Trigonal Ge2In2STe4 from first principles

Ge2In2STe4 was derived from Sn2Sb2STe4 (P-3m1; itself a constructed crystal) by replacing Sb by In, then replacing Sn by Ge.

How was it computed?
r2SCAN+rVV10: meta-GGA DFT (our DFT code), gave the structure
rVV10: plane-wave DFT (our DFT code), relaxed for itself
rev-vdW-DF2: plane-wave DFT (VASP), relaxed for itself

Computing times, on virtual CPUs of a shared AMD EPYC server
Method | k-points | One run
r2SCAN+rVV10 (our DFT code) | 8×8×2 | 44 s on 1 CPU
rVV10 (our DFT code) | 8×8×2 | 47 s on 1 CPU
rev-vdW-DF2 (VASP) | 8×8×2 | not given
r2SCAN+rVV10 (VASP, second run) | 8×8×2 | not given
SCAN+rVV10 (VASP) | 8×8×2 | not given
HSE06 (our DFT code) | 8×8×2 | 2 min on 6 CPUs
One run is the wall time to compute the 9-atom cell from scratch, at fixed geometry with those k-points, plus any analysis of its bands, orbitals and charges, which differs between methods.

A machine-learned potential finds that this structure, once disturbed, distorts and gains at least 13 meV per atom. The formation energy's elemental references include the S8 molecule. The density of states is a broadened average over interpolated bands, and can be 20% or more from the value at the Fermi level itself.

Where are the atoms?
The crystal is trigonal (P-3m1). Its primitive cell in extended XYZ format, in Å:
9
Lattice="4.1632 0 0 -2.0816 3.6055 0 0 0 16.5963" pbc="T T T"
S 0 0 0
Ge 0 2.404 1.392
Ge 2.082 1.202 15.204
In 0 0 5.11
In 0 0 11.487
Te 0 2.404 6.628
Te 2.082 1.202 9.968
Te 0 2.404 13.511
Te 2.082 1.202 3.085

What does the calculation predict?
Property | Method and value
Formation energy (eV/atom) | r2SCAN+rVV10 gives −0.233, rVV10 gives −0.201, rev-vdW-DF2 gives −0.218
Volume per atom (Å³) | r2SCAN+rVV10 gives 27.68, rVV10 gives 29.14, rev-vdW-DF2 gives 27.95
Density of states at E_F (states/eV per atom) | r2SCAN+rVV10 gives 0.12, rVV10 gives 0.27, rev-vdW-DF2 gives 0.26
Highest phonon at Γ (cm⁻¹) | r2SCAN+rVV10 gives 199, rVV10 gives 178

It has no band gap in r2SCAN+rVV10.

What is known of its stability?
At 0 K, r2SCAN+rVV10 finds it unstable, with imaginary vibration at the zone centre (down to 122i cm⁻¹).